Relaxed point defects in NiPt2Be3 (P-3m1)

Each is one defect in a periodic cell, named by the atoms that it adds and removes. Nearby atoms may have rearranged, and its site needn't be the most stable one. Unless it was free, the lattice is the bulk crystal's, which may come from another functional.

One Ni vacancy (Be42Ni13Pt28), relaxed in r2SCAN:
83
Lattice="-7.7865 -6.7433 0 -1.9466 10.115 0 3.8933 0 -9.6297" pbc="T T T"
Ni -1.953 -3.381 -9.627
Ni -3.903 0.013 -9.629
Ni 0.015 0.001 -9.626
Be -0.017 -2.265 -8.859
Be -3.899 -2.221 -8.863
Be 2.077 1.046 -8.913
Be -1.922 1.118 -8.864
Be -4.026 4.42 -8.921
Be 0.001 4.492 -8.873
Be 1.946 8.019 -8.916
Pt -1.947 -1.122 -8.071
Pt -3.849 2.218 -8.05
Pt 0.025 2.237 -8.085
Pt -1.963 5.601 -8.089
Pt 1.941 5.645 -8.085
Pt -3.894 -4.437 -8.047
Pt 1.901 -1.153 -8.045
Be -5.842 3.372 -7.452
Be -1.954 -3.369 -7.209
Be -3.891 0.011 -7.206
Be 0.007 -0.01 -7.197
Be -1.927 3.352 -7.229
Be 1.953 3.396 -7.22
Be -0.024 6.732 -7.22
Pt -5.849 1.143 -6.376
Pt 1.963 1.119 -6.378
Pt -3.909 4.481 -6.389
Pt 0.002 4.49 -6.374
Pt -3.898 -2.199 -6.337
Pt -1.907 1.105 -6.339
Pt -1.977 7.842 -6.34
Be -3.888 -4.478 -5.597
Be -5.85 -1.094 -5.58
Be -3.886 2.239 -5.598
Be 0.032 2.237 -5.571
Be -1.968 5.594 -5.601
Be -0.017 8.986 -5.57
Be -1.943 -1.121 -5.548
Ni -5.833 -3.361 -4.815
Ni -1.947 -3.372 -4.815
Ni -3.898 0.023 -4.797
Ni 0.015 -0.01 -4.793
Ni -1.942 3.348 -4.832
Ni -5.855 3.382 -4.837
Ni -0.007 6.733 -4.815
Be -5.822 -5.614 -4.059
Be -5.872 1.135 -4.058
Be -3.897 4.493 -4.082
Be -3.872 -2.222 -4.029
Be -1.954 1.132 -4.032
Be 0.01 4.466 -4.049
Be -1.952 7.849 -4.033
Pt -3.863 -4.471 -3.29
Pt -5.842 -1.119 -3.256
Pt 0.009 2.228 -3.254
Pt -7.803 2.253 -3.252
Pt -3.933 2.267 -3.29
Pt -1.942 5.571 -3.293
Pt -1.931 -1.109 -3.24
Be -5.816 -3.361 -2.41
Be -7.793 -0.025 -2.409
Be -3.913 0.02 -2.401
Be -5.847 3.382 -2.433
Be -1.949 3.36 -2.424
Be -3.886 6.741 -2.421
Be 0.002 -0.001 -2.178
Pt -1.991 1.153 -1.579
Pt -7.741 4.525 -1.585
Pt -3.893 4.493 -1.558
Pt -1.946 7.808 -1.583
Pt -7.781 -2.273 -1.544
Pt -3.877 -2.229 -1.54
Pt -5.865 1.135 -1.544
Be -5.841 -1.12 -0.756
Be -3.918 2.253 -0.765
Be -5.822 5.637 -0.771
Be -1.941 5.593 -0.766
Be -7.786 -4.647 -0.714
Be -1.814 -1.048 -0.708
Be -7.917 2.326 -0.717
Ni -5.854 3.371 -0.003
Ni -1.937 3.359 -0.001
Ni -3.887 6.753 -0.003
